Relaxed structures from a DFT study of the fcc Ir(111) / 15.6 O atoms per nm² / fcc Ir(111) junction

They can include metastable forms and reference structures, such as a clean host or a free molecule. Learned potentials proposed many of the starting structures, and made any amorphous part.

The stack (Ir88O9), relaxed in r2SCAN under constraints:
97
Lattice="8.1564 0 0 -4.0782 7.0637 0 0 0 35" pbc="T T F"
Ir 0 1.57 6.5
Ir 2.719 1.57 6.5
Ir 5.438 1.57 6.5
Ir -1.359 3.924 6.5
Ir 1.359 3.924 6.5
Ir 4.078 3.924 6.5
Ir -2.719 6.279 6.5
Ir 0 6.279 6.5
Ir 2.719 6.279 6.5
Ir 1.359 0.785 8.72
Ir 4.078 0.785 8.72
Ir 6.797 0.785 8.72
Ir 0 3.139 8.72
Ir 2.719 3.139 8.72
Ir 5.438 3.139 8.72
Ir -1.359 5.494 8.72
Ir 1.359 5.494 8.72
Ir 4.078 5.494 8.72
Ir 2.717 0 10.916
Ir 5.44 0.001 10.917
Ir 8.152 0.001 10.916
Ir 6.796 2.35 10.916
Ir 1.352 2.35 10.921
Ir 4.083 2.35 10.921
Ir -0.001 4.708 10.916
Ir 2.718 4.716 10.921
Ir 5.435 4.708 10.916
Ir -0.004 6.277 13.149
Ir -0.004 1.567 13.159
Ir 2.714 1.562 13.152
Ir 5.434 1.568 13.159
Ir -1.364 3.922 13.15
Ir 1.35 3.924 13.152
Ir 4.078 3.924 13.152
Ir -2.723 6.276 13.15
Ir 2.715 6.277 13.159
Ir 1.325 0.795 15.338
Ir 4.107 0.795 15.339
Ir -0.009 3.105 15.338
Ir 2.716 3.138 15.312
Ir 5.439 3.105 15.339
Ir -1.363 5.492 15.282
Ir 1.382 5.513 15.339
Ir 4.049 5.513 15.339
Ir 6.794 0.783 15.415
O -1.361 5.493 17.146
O 1.397 0.79 17.311
O 4.032 0.79 17.311
O 2.715 3.137 17.317
O 0.023 3.169 17.311
O 5.405 3.17 17.312
O 1.341 5.451 17.311
O 4.088 5.451 17.312
O 6.792 0.782 17.602
Ir -1.364 2.655 18.629
Ir -3.82 6.91 18.629
Ir 1.091 6.909 18.63
Ir 1.341 2.344 18.669
Ir 4.09 2.342 18.67
Ir 2.714 4.726 18.67
Ir -1.368 5.489 18.931
Ir 0.015 1.578 20.805
Ir 2.714 1.588 20.83
Ir 5.412 1.577 20.806
Ir 1.373 3.911 20.83
Ir 4.054 3.911 20.83
Ir 2.712 6.253 20.806
Ir -1.365 3.893 20.914
Ir -2.748 6.29 20.914
Ir 0.018 6.289 20.914
Ir 1.354 0.775 23.09
Ir 4.074 0.774 23.09
Ir 6.793 0.783 23.059
Ir -0.011 3.14 23.09
Ir 2.714 3.137 23.1
Ir 5.439 3.139 23.09
Ir -1.364 5.491 23.116
Ir 1.348 5.496 23.09
Ir 4.079 5.496 23.09
Ir 1.354 2.351 25.288
Ir 4.073 2.351 25.288
Ir 6.791 2.351 25.288
Ir -0.006 4.706 25.288
Ir 2.713 4.706 25.288
Ir 5.432 4.706 25.288
Ir -1.365 7.06 25.288
Ir 1.354 7.06 25.288
Ir 4.073 7.06 25.288
Ir -0.006 1.567 27.507
Ir 2.713 1.567 27.507
Ir 5.432 1.567 27.507
Ir -1.365 3.921 27.507
Ir 1.354 3.921 27.507
Ir 4.073 3.921 27.507
Ir -2.724 6.276 27.507
Ir -0.006 6.276 27.507
Ir 2.713 6.276 27.507

The stack (Ir88O9), relaxed in r2SCAN under constraints:
97
Lattice="8.1564 0 0 -4.0782 7.0637 0 0 0 35" pbc="T T F"
Ir 0 1.57 6.5
Ir 2.719 1.57 6.5
Ir 5.438 1.57 6.5
Ir -1.359 3.924 6.5
Ir 1.359 3.924 6.5
Ir 4.078 3.924 6.5
Ir -2.719 6.279 6.5
Ir 0 6.279 6.5
Ir 2.719 6.279 6.5
Ir 1.359 0.785 8.72
Ir 4.078 0.785 8.72
Ir 6.797 0.785 8.72
Ir 0 3.139 8.72
Ir 2.719 3.139 8.72
Ir 5.438 3.139 8.72
Ir -1.359 5.494 8.72
Ir 1.359 5.494 8.72
Ir 4.078 5.494 8.72
Ir 1.352 2.356 10.935
Ir 4.086 2.356 10.934
Ir 6.797 2.352 10.907
Ir -2.718 4.71 10.921
Ir -0.002 4.71 10.92
Ir 2.718 4.713 10.909
Ir -1.36 7.06 10.913
Ir 1.363 7.059 10.898
Ir 4.074 7.059 10.9
Ir 0.014 1.572 13.141
Ir 2.718 1.583 13.132
Ir 5.422 1.57 13.141
Ir -1.361 3.919 13.168
Ir 1.38 3.874 13.166
Ir 4.057 3.874 13.165
Ir -2.725 6.291 13.16
Ir 0.005 6.293 13.161
Ir 2.718 6.267 13.186
Ir 0.075 0.095 15.266
Ir 5.362 0.095 15.266
Ir 2.718 0.28 15.282
Ir 6.797 2.349 15.302
Ir 2.719 4.458 15.286
Ir 0.097 4.644 15.326
Ir 5.339 4.644 15.326
O 6.796 0.774 16.642
O 1.37 0.867 16.613
O 4.065 0.867 16.613
O 0.017 3.115 16.621
O 5.419 3.115 16.621
O -1.361 5.505 16.589
O 2.717 3.135 16.671
O 1.381 5.503 16.654
O 4.054 5.503 16.654
Ir 1.363 0.794 18.599
Ir 4.069 0.794 18.599
Ir 6.794 0.795 18.645
Ir -0.013 3.151 18.601
Ir 2.717 3.164 18.568
Ir 5.446 3.152 18.601
Ir -1.363 5.501 18.603
Ir 1.346 5.504 18.639
Ir 4.086 5.504 18.638
Ir 0.002 0.01 20.805
Ir 2.716 0.004 20.793
Ir 5.431 0.01 20.805
Ir -1.362 2.362 20.81
Ir 1.363 2.364 20.761
Ir 4.07 2.364 20.76
Ir -2.719 4.713 20.802
Ir -0.006 4.712 20.803
Ir 2.716 4.701 20.797
Ir -0.007 1.576 23.034
Ir 2.714 1.577 23.033
Ir 5.435 1.576 23.035
Ir -1.364 3.931 23.027
Ir 1.353 3.93 23.032
Ir 4.076 3.93 23.032
Ir -2.721 6.287 23.025
Ir -0.007 6.287 23.025
Ir 2.714 6.282 23.019
Ir 1.353 0.79 25.228
Ir 4.072 0.79 25.228
Ir 6.791 0.79 25.228
Ir -0.006 3.145 25.228
Ir 2.713 3.145 25.228
Ir 5.431 3.145 25.228
Ir -1.366 5.499 25.228
Ir 1.353 5.499 25.228
Ir 4.072 5.499 25.228
Ir 2.713 0.005 27.448
Ir 5.431 0.005 27.448
Ir 8.15 0.005 27.448
Ir 1.353 2.36 27.448
Ir 4.072 2.36 27.448
Ir 6.791 2.36 27.448
Ir -0.006 4.715 27.448
Ir 2.713 4.715 27.448
Ir 5.431 4.715 27.448

The stack (Ir88O9), relaxed in r2SCAN under constraints:
97
Lattice="8.1564 0 0 -4.0782 7.0637 0 0 0 35" pbc="T T F"
Ir 0 1.57 6.5
Ir 2.719 1.57 6.5
Ir 5.438 1.57 6.5
Ir -1.359 3.924 6.5
Ir 1.359 3.924 6.5
Ir 4.078 3.924 6.5
Ir -2.719 6.279 6.5
Ir 0 6.279 6.5
Ir 2.719 6.279 6.5
Ir 1.359 0.785 8.72
Ir 4.078 0.785 8.72
Ir 6.797 0.785 8.72
Ir 0 3.139 8.72
Ir 2.719 3.139 8.72
Ir 5.438 3.139 8.72
Ir -1.359 5.494 8.72
Ir 1.359 5.494 8.72
Ir 4.078 5.494 8.72
Ir 5.43 0.004 10.913
Ir -1.363 2.366 10.908
Ir 1.355 2.356 10.933
Ir 4.078 2.356 10.921
Ir -2.715 4.707 10.909
Ir -0.012 4.706 10.907
Ir 2.729 4.701 10.919
Ir -4.066 7.059 10.919
Ir -1.361 7.063 10.921
Ir 5.442 1.566 13.148
Ir -1.36 3.925 13.122
Ir 0.004 6.277 13.148
Ir -0.009 1.566 13.171
Ir 2.723 1.569 13.173
Ir 1.361 3.933 13.17
Ir 4.122 3.924 13.17
Ir -2.697 6.242 13.17
Ir 2.722 6.277 13.205
Ir 1.365 0.667 15.344
Ir 4.08 0.781 15.317
Ir 6.75 0.909 15.283
Ir 2.823 3.195 15.344
Ir -0.269 3.293 15.291
Ir 4.286 5.374 15.297
Ir 1.226 5.47 15.282
O 1.342 2.365 16.606
O 4.102 2.359 16.64
O 6.726 2.41 16.632
O -0.085 4.742 16.632
O -1.352 7.04 16.641
O 2.715 4.733 16.678
O 5.428 4.715 16.688
O 1.368 7.058 16.661
O 4.056 7.055 16.678
Ir 2.709 0.019 18.618
Ir 1.349 2.363 18.616
Ir 4.058 2.356 18.617
Ir 6.786 2.369 18.616
Ir -0.017 4.714 18.616
Ir 5.411 4.725 18.583
Ir -0.008 0.021 18.655
Ir 5.426 0.009 18.659
Ir 2.698 4.708 18.654
Ir 1.353 0.794 20.819
Ir 4.067 0.793 20.826
Ir 6.786 0.797 20.821
Ir -0.007 3.145 20.81
Ir 2.709 3.143 20.819
Ir 5.427 3.153 20.777
Ir -1.376 5.498 20.778
Ir 1.344 5.499 20.822
Ir 4.08 5.495 20.812
Ir -0.01 1.582 23.042
Ir 2.709 1.579 23.044
Ir -1.371 3.935 23.05
Ir 1.347 3.932 23.042
Ir 4.068 3.931 23.049
Ir -2.727 6.289 23.049
Ir 2.712 6.287 23.037
Ir 5.427 1.578 23.052
Ir -0.009 6.29 23.052
Ir 2.711 0.01 25.245
Ir 5.429 0.01 25.245
Ir 8.148 0.01 25.245
Ir 1.351 2.365 25.245
Ir 4.07 2.365 25.245
Ir 6.789 2.365 25.245
Ir -0.008 4.719 25.245
Ir 2.711 4.719 25.245
Ir 5.429 4.719 25.245
Ir 1.351 0.795 27.465
Ir 4.07 0.795 27.465
Ir 6.789 0.795 27.465
Ir -0.008 3.15 27.465
Ir 2.711 3.15 27.465
Ir 5.429 3.15 27.465
Ir -1.368 5.504 27.465
Ir 1.351 5.504 27.465
Ir 4.07 5.504 27.465

The stack (Ir86O9), relaxed in r2SCAN under constraints:
95
Lattice="8.1564 0 0 -4.0782 7.0637 0 0 0 35" pbc="T T F"
Ir 0 1.57 6.5
Ir 2.719 1.57 6.5
Ir 5.438 1.57 6.5
Ir -1.359 3.924 6.5
Ir 1.359 3.924 6.5
Ir 4.078 3.924 6.5
Ir -2.719 6.279 6.5
Ir 0 6.279 6.5
Ir 2.719 6.279 6.5
Ir 1.359 0.785 8.72
Ir 4.078 0.785 8.72
Ir 6.797 0.785 8.72
Ir 0 3.139 8.72
Ir 2.719 3.139 8.72
Ir 5.438 3.139 8.72
Ir -1.359 5.494 8.72
Ir 1.359 5.494 8.72
Ir 4.078 5.494 8.72
Ir 0 0.002 10.929
Ir 5.436 0.003 10.906
Ir 1.354 2.353 10.906
Ir 4.079 2.353 10.928
Ir 6.797 2.353 10.926
Ir -2.718 4.707 10.907
Ir -0.003 4.708 10.927
Ir 2.718 4.707 10.913
Ir -1.36 7.062 10.895
Ir 2.733 1.572 13.13
Ir -2.732 6.29 13.13
Ir -0.009 6.262 13.128
Ir -0.015 1.58 13.159
Ir 5.452 1.572 13.157
Ir -1.367 3.908 13.159
Ir 1.322 3.922 13.155
Ir 4.092 3.893 13.154
Ir 2.734 6.307 13.157
Ir -1.358 7.061 15.227
Ir 5.476 0.05 15.255
Ir 1.291 2.371 15.256
Ir 5.452 4.642 15.255
Ir 2.716 4.703 15.278
O 1.32 0.76 16.472
O 4.072 0.827 16.477
O 6.735 0.765 16.508
O 0.037 3.097 16.51
O 2.748 3.118 16.513
O 5.445 3.192 16.511
O -1.327 5.47 16.474
O 1.324 5.472 16.509
O 4.072 5.528 16.51
Ir 1.349 0.773 18.445
Ir 4.067 0.789 18.447
Ir 6.773 0.769 18.4
Ir 0.013 3.128 18.4
Ir 5.43 3.157 18.401
Ir -1.357 5.491 18.445
Ir 2.717 3.134 18.461
Ir 1.349 5.487 18.459
Ir 4.07 5.496 18.459
Ir 5.44 0.002 20.63
Ir 8.144 0.006 20.606
Ir 1.342 2.356 20.63
Ir 4.083 2.352 20.607
Ir 6.79 2.351 20.597
Ir -0.012 4.696 20.606
Ir 2.712 4.705 20.639
Ir 5.431 4.695 20.63
Ir -1.366 7.06 20.63
Ir -0.007 1.563 22.864
Ir 2.703 1.563 22.854
Ir 5.426 1.565 22.864
Ir -1.366 3.922 22.863
Ir 1.353 3.917 22.858
Ir 4.072 3.923 22.858
Ir -2.723 6.27 22.854
Ir -0.007 6.281 22.853
Ir 2.707 6.274 22.859
Ir 1.349 0.779 25.056
Ir 4.068 0.779 25.056
Ir 6.787 0.779 25.056
Ir -0.01 3.134 25.056
Ir 2.709 3.134 25.056
Ir 5.428 3.134 25.056
Ir -1.369 5.489 25.056
Ir 1.349 5.489 25.056
Ir 4.068 5.489 25.056
Ir 1.349 2.349 27.276
Ir 4.068 2.349 27.276
Ir 6.787 2.349 27.276
Ir -0.01 4.704 27.276
Ir 2.709 4.704 27.276
Ir 5.428 4.704 27.276
Ir -1.369 7.058 27.276
Ir 1.349 7.058 27.276
Ir 4.068 7.058 27.276

The stack (Ir90O9), relaxed in r2SCAN under constraints:
99
Lattice="8.1564 0 0 -4.0782 7.0637 0 0 0 35" pbc="T T F"
Ir 0 1.57 6.5
Ir 2.719 1.57 6.5
Ir 5.438 1.57 6.5
Ir -1.359 3.924 6.5
Ir 1.359 3.924 6.5
Ir 4.078 3.924 6.5
Ir -2.719 6.279 6.5
Ir 0 6.279 6.5
Ir 2.719 6.279 6.5
Ir 1.359 0.785 8.72
Ir 4.078 0.785 8.72
Ir 6.797 0.785 8.72
Ir 0 3.139 8.72
Ir 2.719 3.139 8.72
Ir 5.438 3.139 8.72
Ir -1.359 5.494 8.72
Ir 1.359 5.494 8.72
Ir 4.078 5.494 8.72
Ir 0 0 10.914
Ir 2.719 0 10.914
Ir 5.437 0 10.914
Ir -1.36 2.354 10.914
Ir 1.359 2.354 10.914
Ir 4.078 2.354 10.914
Ir -2.719 4.709 10.914
Ir 0 4.709 10.914
Ir 2.719 4.709 10.914
Ir -0.002 1.569 13.163
Ir 2.717 1.569 13.163
Ir 5.436 1.569 13.163
Ir -1.361 3.923 13.163
Ir 1.358 3.923 13.163
Ir 4.077 3.923 13.163
Ir -2.72 6.278 13.163
Ir -0.002 6.278 13.163
Ir 2.717 6.278 13.163
Ir 1.359 0.784 15.336
Ir 4.078 0.784 15.336
Ir 6.796 0.784 15.336
Ir -0.001 3.139 15.336
Ir 2.718 3.139 15.336
Ir 5.437 3.139 15.336
Ir -1.36 5.494 15.336
Ir 1.359 5.494 15.336
Ir 4.078 5.494 15.336
O 1.362 0.787 17.205
O 4.081 0.787 17.205
O 6.8 0.787 17.205
O 0.003 3.141 17.205
O 2.722 3.141 17.205
O 5.441 3.141 17.205
O -1.356 5.496 17.205
O 1.362 5.496 17.205
O 4.081 5.496 17.205
Ir 1.359 0.785 19.074
Ir 4.077 0.785 19.074
Ir 6.796 0.785 19.074
Ir -0.001 3.139 19.074
Ir 2.718 3.139 19.074
Ir 5.437 3.139 19.074
Ir -1.36 5.494 19.074
Ir 1.359 5.494 19.074
Ir 4.077 5.494 19.074
Ir -0.002 1.569 21.247
Ir 2.717 1.569 21.247
Ir 5.436 1.569 21.247
Ir -1.361 3.924 21.247
Ir 1.358 3.924 21.247
Ir 4.076 3.924 21.247
Ir -2.721 6.278 21.247
Ir -0.002 6.278 21.247
Ir 2.717 6.278 21.247
Ir 0 0 23.496
Ir 2.718 0 23.496
Ir 5.437 0 23.496
Ir -1.36 2.355 23.496
Ir 1.359 2.355 23.496
Ir 4.078 2.355 23.496
Ir -2.719 4.709 23.496
Ir 0 4.709 23.496
Ir 2.718 4.709 23.496
Ir 1.359 0.785 25.69
Ir 4.078 0.785 25.69
Ir 6.797 0.785 25.69
Ir 0 3.14 25.69
Ir 2.718 3.14 25.69
Ir 5.437 3.14 25.69
Ir -1.36 5.494 25.69
Ir 1.359 5.494 25.69
Ir 4.078 5.494 25.69
Ir 0 1.57 27.91
Ir 2.718 1.57 27.91
Ir 5.437 1.57 27.91
Ir -1.36 3.924 27.91
Ir 1.359 3.924 27.91
Ir 4.078 3.924 27.91
Ir -2.719 6.279 27.91
Ir 0 6.279 27.91
Ir 2.718 6.279 27.91

One of the parted halves (Ir42O4), relaxed in r2SCAN with the first 18 atoms held:
46
Lattice="8.1564 0 0 -4.0782 7.0637 0 0 0 35" pbc="T T F"
Ir 0 1.57 6.5
Ir 2.719 1.57 6.5
Ir 5.438 1.57 6.5
Ir -1.359 3.924 6.5
Ir 1.359 3.924 6.5
Ir 4.078 3.924 6.5
Ir -2.719 6.279 6.5
Ir 0 6.279 6.5
Ir 2.719 6.279 6.5
Ir 1.359 0.785 8.72
Ir 4.078 0.785 8.72
Ir 6.797 0.785 8.72
Ir 0 3.139 8.72
Ir 2.719 3.139 8.72
Ir 5.438 3.139 8.72
Ir -1.359 5.494 8.72
Ir 1.359 5.494 8.72
Ir 4.078 5.494 8.72
Ir 5.427 0.005 10.902
Ir -1.345 2.344 10.891
Ir 1.362 2.361 10.929
Ir 4.086 2.358 10.941
Ir -0.013 4.713 10.901
Ir 2.712 4.713 10.893
Ir 5.439 4.697 10.942
Ir -1.362 7.063 10.937
Ir 4.07 7.054 10.93
Ir 0.012 1.562 13.143
Ir 4.072 3.925 13.131
Ir 1.356 3.951 13.096
Ir 0.026 6.263 13.106
Ir 2.694 6.266 13.097
Ir 2.701 1.559 13.16
Ir 5.421 1.608 13.157
Ir -1.401 3.919 13.158
Ir -2.721 6.299 13.162
Ir 4.205 0.62 15.346
Ir 6.66 0.644 15.259
Ir 0.054 3.332 15.26
Ir 2.55 3.36 15.312
Ir -1.152 5.464 15.348
Ir 3.804 5.537 15.313
O 3.772 2.339 16.223
O -2.858 4.981 16.223
O -0.674 1.961 16.35
O -0.944 6.823 16.678

One of the parted halves (Ir45O5), relaxed in r2SCAN with the first 18 atoms held:
50
Lattice="8.1564 0 0 -4.0782 7.0637 0 0 0 35" pbc="T T F"
Ir 0.005 0.003 25.144
Ir 2.724 0.003 25.144
Ir 5.442 0.003 25.144
Ir -1.355 2.357 25.144
Ir 1.364 2.357 25.144
Ir 4.083 2.357 25.144
Ir -2.714 4.712 25.144
Ir 0.005 4.712 25.144
Ir 2.724 4.712 25.144
Ir 1.364 0.788 27.364
Ir 4.083 0.788 27.364
Ir 6.802 0.788 27.364
Ir 0.005 3.142 27.364
Ir 2.724 3.142 27.364
Ir 5.442 3.142 27.364
Ir -1.355 5.497 27.364
Ir 1.364 5.497 27.364
Ir 4.083 5.497 27.364
O 0.061 1.646 17.164
O 3.985 3.943 17.162
O 0.034 6.189 17.164
O -2.718 6.283 17.244
O 5.437 1.572 17.367
Ir 8.091 0.015 18.439
Ir 2.763 0.051 18.443
Ir 5.459 4.65 18.443
Ir 1.348 2.366 18.534
Ir 3.941 2.38 18.479
Ir -1.272 2.462 18.481
Ir 0.015 4.714 18.531
Ir 2.717 4.696 18.532
Ir 1.408 6.935 18.48
Ir 1.373 0.773 20.732
Ir 4.077 0.796 20.701
Ir 6.795 0.78 20.702
Ir 2.714 3.13 20.724
Ir 5.448 3.139 20.701
Ir -0.005 3.152 20.725
Ir -1.372 5.493 20.733
Ir 1.373 5.494 20.724
Ir 4.085 5.512 20.732
Ir 2.729 1.576 22.903
Ir -1.357 3.92 22.903
Ir -2.715 6.28 22.921
Ir 2.717 6.287 22.902
Ir -0.001 1.572 22.973
Ir 5.441 1.571 22.96
Ir 1.363 3.927 22.961
Ir 4.081 3.924 22.973
Ir 0.003 6.283 22.973

One of the parted halves (Ir42O5), relaxed in r2SCAN with the first 18 atoms held:
47
Lattice="8.1564 0 0 -4.0782 7.0637 0 0 0 35" pbc="T T F"
Ir 0 1.57 6.5
Ir 2.719 1.57 6.5
Ir 5.438 1.57 6.5
Ir -1.359 3.924 6.5
Ir 1.359 3.924 6.5
Ir 4.078 3.924 6.5
Ir -2.719 6.279 6.5
Ir 0 6.279 6.5
Ir 2.719 6.279 6.5
Ir 1.359 0.785 8.72
Ir 4.078 0.785 8.72
Ir 6.797 0.785 8.72
Ir 0 3.139 8.72
Ir 2.719 3.139 8.72
Ir 5.438 3.139 8.72
Ir -1.359 5.494 8.72
Ir 1.359 5.494 8.72
Ir 4.078 5.494 8.72
Ir 5.41 0.008 10.919
Ir 1.355 2.351 10.934
Ir 4.064 2.357 10.881
Ir 6.78 2.364 10.926
Ir -0.021 4.705 10.899
Ir 2.708 4.708 10.921
Ir 5.428 4.711 10.893
Ir -1.37 7.063 10.95
Ir 4.063 7.061 10.924
Ir 2.723 1.562 13.125
Ir 5.444 1.578 13.134
Ir -1.362 3.914 13.142
Ir 1.373 3.949 13.113
Ir -2.717 6.266 13.126
Ir 2.681 6.251 13.105
Ir 0.021 1.551 13.151
Ir 4.105 3.915 13.159
Ir -0.017 6.268 13.172
Ir 6.896 0.707 15.241
Ir 0.167 3.072 15.262
Ir 2.721 3.202 15.314
Ir 3.937 5.517 15.278
Ir 4.433 1.07 15.419
Ir -1.021 5.164 15.478
O -2.643 4.787 16.191
O 0.161 6.412 16.209
O 1.377 2.402 16.517
O 4.152 2.513 16.511
O 3.833 6.96 16.598

One of the parted halves (Ir45O4), relaxed in r2SCAN with the first 18 atoms held:
49
Lattice="8.1564 0 0 -4.0782 7.0637 0 0 0 35" pbc="T T F"
Ir 0.005 0.003 25.144
Ir 2.724 0.003 25.144
Ir 5.442 0.003 25.144
Ir -1.355 2.357 25.144
Ir 1.364 2.357 25.144
Ir 4.083 2.357 25.144
Ir -2.714 4.712 25.144
Ir 0.005 4.712 25.144
Ir 2.724 4.712 25.144
Ir 1.364 0.788 27.364
Ir 4.083 0.788 27.364
Ir 6.802 0.788 27.364
Ir 0.005 3.142 27.364
Ir 2.724 3.142 27.364
Ir 5.442 3.142 27.364
Ir -1.355 5.497 27.364
Ir 1.364 5.497 27.364
Ir 4.083 5.497 27.364
O 0.059 1.516 17.167
O 3.999 3.899 17.166
O 0.014 6.358 17.167
O -1.363 3.923 17.306
Ir 6.756 2.248 18.447
Ir 0.106 4.728 18.448
Ir 5.362 4.797 18.446
Ir 0.017 0.013 18.529
Ir 2.735 0.015 18.511
Ir 5.414 0.011 18.529
Ir 1.36 2.331 18.513
Ir 4.054 2.365 18.511
Ir 2.717 4.687 18.53
Ir 1.373 0.783 20.73
Ir 4.073 0.8 20.73
Ir 6.788 0.788 20.71
Ir 2.709 3.131 20.731
Ir 5.453 3.133 20.72
Ir -0.003 3.159 20.72
Ir -1.372 5.487 20.722
Ir 1.363 5.486 20.709
Ir 4.082 5.503 20.709
Ir 2.721 1.574 22.922
Ir 5.446 1.566 22.91
Ir -1.358 3.928 22.912
Ir 1.364 3.933 22.91
Ir -2.722 6.279 22.909
Ir -0.003 1.571 22.978
Ir 4.081 3.929 22.978
Ir 0.003 6.276 22.978
Ir 2.721 6.282 22.96

One of the parted halves (Ir42O4), relaxed in r2SCAN with the first 18 atoms held:
46
Lattice="8.1564 0 0 -4.0782 7.0637 0 0 0 35" pbc="T T F"
Ir 0 1.57 6.5
Ir 2.719 1.57 6.5
Ir 5.438 1.57 6.5
Ir -1.359 3.924 6.5
Ir 1.359 3.924 6.5
Ir 4.078 3.924 6.5
Ir -2.719 6.279 6.5
Ir 0 6.279 6.5
Ir 2.719 6.279 6.5
Ir 1.359 0.785 8.72
Ir 4.078 0.785 8.72
Ir 6.797 0.785 8.72
Ir 0 3.139 8.72
Ir 2.719 3.139 8.72
Ir 5.438 3.139 8.72
Ir -1.359 5.494 8.72
Ir 1.359 5.494 8.72
Ir 4.078 5.494 8.72
Ir 2.717 0.002 10.933
Ir 8.155 0 10.926
Ir 1.36 2.353 10.934
Ir 4.078 2.355 10.89
Ir 6.792 2.351 10.896
Ir -0.014 4.701 10.914
Ir 2.711 4.702 10.932
Ir 5.432 4.707 10.896
Ir 1.349 7.061 10.932
Ir 0.035 1.557 13.14
Ir 2.725 1.574 13.124
Ir 5.417 1.582 13.128
Ir -1.383 3.912 13.071
Ir 4.077 3.903 13.129
Ir -2.714 6.318 13.139
Ir 2.684 6.26 13.105
Ir 1.355 3.939 13.179
Ir 0.009 6.269 13.178
Ir 6.887 0.812 15.295
Ir -0.322 3.079 15.274
Ir -1.573 5.251 15.273
Ir 4.144 5.566 15.294
Ir 4.443 0.759 15.398
Ir 2.872 3.481 15.4
O 4.067 2.355 16.295
O 1.221 3.169 16.294
O -0.731 6.549 16.291
O 3.666 6.83 16.64

One of the parted halves (Ir45O5), relaxed in r2SCAN with the first 18 atoms held:
50
Lattice="8.1564 0 0 -4.0782 7.0637 0 0 0 35" pbc="T T F"
Ir 0.005 0.003 25.144
Ir 2.724 0.003 25.144
Ir 5.442 0.003 25.144
Ir -1.355 2.357 25.144
Ir 1.364 2.357 25.144
Ir 4.083 2.357 25.144
Ir -2.714 4.712 25.144
Ir 0.005 4.712 25.144
Ir 2.724 4.712 25.144
Ir 1.364 0.788 27.364
Ir 4.083 0.788 27.364
Ir 6.802 0.788 27.364
Ir 0.005 3.142 27.364
Ir 2.724 3.142 27.364
Ir 5.442 3.142 27.364
Ir -1.355 5.497 27.364
Ir 1.364 5.497 27.364
Ir 4.083 5.497 27.364
O -1.361 5.38 17.105
O 0.025 1.6 17.234
O 2.718 1.571 17.227
O 5.411 1.599 17.236
O 2.718 6.165 17.152
Ir 1.35 7.001 18.438
Ir 4.085 7.002 18.44
Ir -1.359 2.363 18.481
Ir 1.375 2.44 18.457
Ir 4.06 2.441 18.456
Ir -2.683 4.718 18.526
Ir -0.037 4.719 18.527
Ir 2.719 4.707 18.534
Ir -1.359 6.975 18.463
Ir 1.363 0.777 20.701
Ir 4.078 0.775 20.701
Ir 0.006 3.136 20.695
Ir 2.719 3.141 20.704
Ir 5.434 3.137 20.694
Ir 1.346 5.492 20.708
Ir 4.096 5.489 20.706
Ir 6.798 0.785 20.78
Ir -1.357 5.498 20.778
Ir 0.008 1.578 22.922
Ir 5.435 1.579 22.922
Ir -2.725 6.282 22.917
Ir 0.011 6.282 22.918
Ir 2.72 6.278 22.936
Ir 2.721 1.578 22.97
Ir -1.358 3.919 22.969
Ir 1.369 3.92 22.96
Ir 4.074 3.921 22.961

One of the parted halves (Ir42O5), relaxed in r2SCAN with the first 18 atoms held:
47
Lattice="8.1564 0 0 -4.0782 7.0637 0 0 0 35" pbc="T T F"
Ir 0 1.57 6.5
Ir 2.719 1.57 6.5
Ir 5.438 1.57 6.5
Ir -1.359 3.924 6.5
Ir 1.359 3.924 6.5
Ir 4.078 3.924 6.5
Ir -2.719 6.279 6.5
Ir 0 6.279 6.5
Ir 2.719 6.279 6.5
Ir 1.359 0.785 8.72
Ir 4.078 0.785 8.72
Ir 6.797 0.785 8.72
Ir 0 3.139 8.72
Ir 2.719 3.139 8.72
Ir 5.438 3.139 8.72
Ir -1.359 5.494 8.72
Ir 1.359 5.494 8.72
Ir 4.078 5.494 8.72
Ir 5.436 0.008 10.921
Ir 4.076 2.35 10.905
Ir 6.793 2.349 10.904
Ir 1.358 2.365 10.912
Ir -0.007 4.713 10.909
Ir 2.72 4.713 10.908
Ir 5.437 4.706 10.919
Ir -1.362 7.058 10.926
Ir 4.075 7.055 10.928
Ir 0.018 1.545 13.101
Ir 2.699 1.545 13.1
Ir -1.35 3.921 13.121
Ir 4.067 3.923 13.124
Ir 0.02 6.265 13.145
Ir 2.695 6.266 13.142
Ir 5.435 1.594 13.187
Ir 1.359 3.927 13.168
Ir -2.721 6.255 13.183
Ir 4.112 0.846 15.288
Ir 6.756 0.847 15.288
Ir 0.013 3.13 15.258
Ir 2.705 3.127 15.257
Ir -1.13 5.426 15.364
Ir 3.841 5.438 15.36
O 5.431 4.619 15.97
O -0.147 1.739 16.487
O 2.868 1.744 16.494
O 0.059 6.312 16.456
O 2.652 6.314 16.46

One of the parted halves (Ir45O4), relaxed in r2SCAN with the first 18 atoms held:
49
Lattice="8.1564 0 0 -4.0782 7.0637 0 0 0 35" pbc="T T F"
Ir 0.005 0.003 25.144
Ir 2.724 0.003 25.144
Ir 5.442 0.003 25.144
Ir -1.355 2.357 25.144
Ir 1.364 2.357 25.144
Ir 4.083 2.357 25.144
Ir -2.714 4.712 25.144
Ir 0.005 4.712 25.144
Ir 2.724 4.712 25.144
Ir 1.364 0.788 27.364
Ir 4.083 0.788 27.364
Ir 6.802 0.788 27.364
Ir 0.005 3.142 27.364
Ir 2.724 3.142 27.364
Ir 5.442 3.142 27.364
Ir -1.355 5.497 27.364
Ir 1.364 5.497 27.364
Ir 4.083 5.497 27.364
O 2.72 1.523 17.235
O 0.024 1.61 17.227
O 5.417 1.609 17.232
O 2.721 6.17 17.15
Ir -1.355 2.421 18.443
Ir 1.334 6.995 18.417
Ir 4.108 6.995 18.415
Ir 1.37 2.439 18.461
Ir 4.066 2.441 18.461
Ir 2.719 4.709 18.533
Ir -1.357 7.007 18.492
Ir -2.67 4.737 18.567
Ir -0.046 4.74 18.567
Ir 1.352 0.78 20.726
Ir 4.091 0.78 20.725
Ir 0.006 3.132 20.708
Ir 2.721 3.139 20.695
Ir 5.437 3.132 20.707
Ir -1.357 5.509 20.728
Ir 1.365 5.504 20.728
Ir 4.08 5.505 20.727
Ir 6.8 0.792 20.756
Ir 0.013 1.581 22.916
Ir 5.433 1.582 22.915
Ir -2.715 6.277 22.918
Ir 0.004 6.277 22.918
Ir 2.722 6.272 22.928
Ir 2.722 1.575 22.97
Ir -1.357 3.92 22.966
Ir 1.365 3.924 22.96
Ir 4.08 3.924 22.96
